Relaxed point defects in Y3IrPd3 (R-3)

Each is one defect in a periodic cell, named by the atoms that it adds and removes. Nearby atoms may have rearranged, and its site needn't be the most stable one. Unless it was free, the lattice is the bulk crystal's, which may come from another functional.

One interstitial He atom (HeIr2Pd6Y6), relaxed in r2SCAN with the lattice free:
15
Lattice="0.0533 -0.0448 5.8012 -0.1798 -7.5958 -9.6097 6.6373 -3.8302 9.7601" pbc="T T T"
Ir 0.006 -7.388 -6.766
Ir 0.014 -7.421 -3.949
Y 2.322 -8.07 -2.544
Pd 2.994 -8.359 0.328
Y 1.588 -5.563 0.471
Y 5.587 -9.012 1.443
Pd 1.129 -3.024 1.527
Pd 4.322 -6.317 2.221
Pd 1.904 -5.012 3.34
Pd 5.407 -8.214 4.247
Y 0.744 -2.271 4.321
He 3.355 -6.269 4.992
Y 5.261 -5.389 5.326
Pd 3.287 -3.199 5.407
Y 4.279 -3.357 8.271
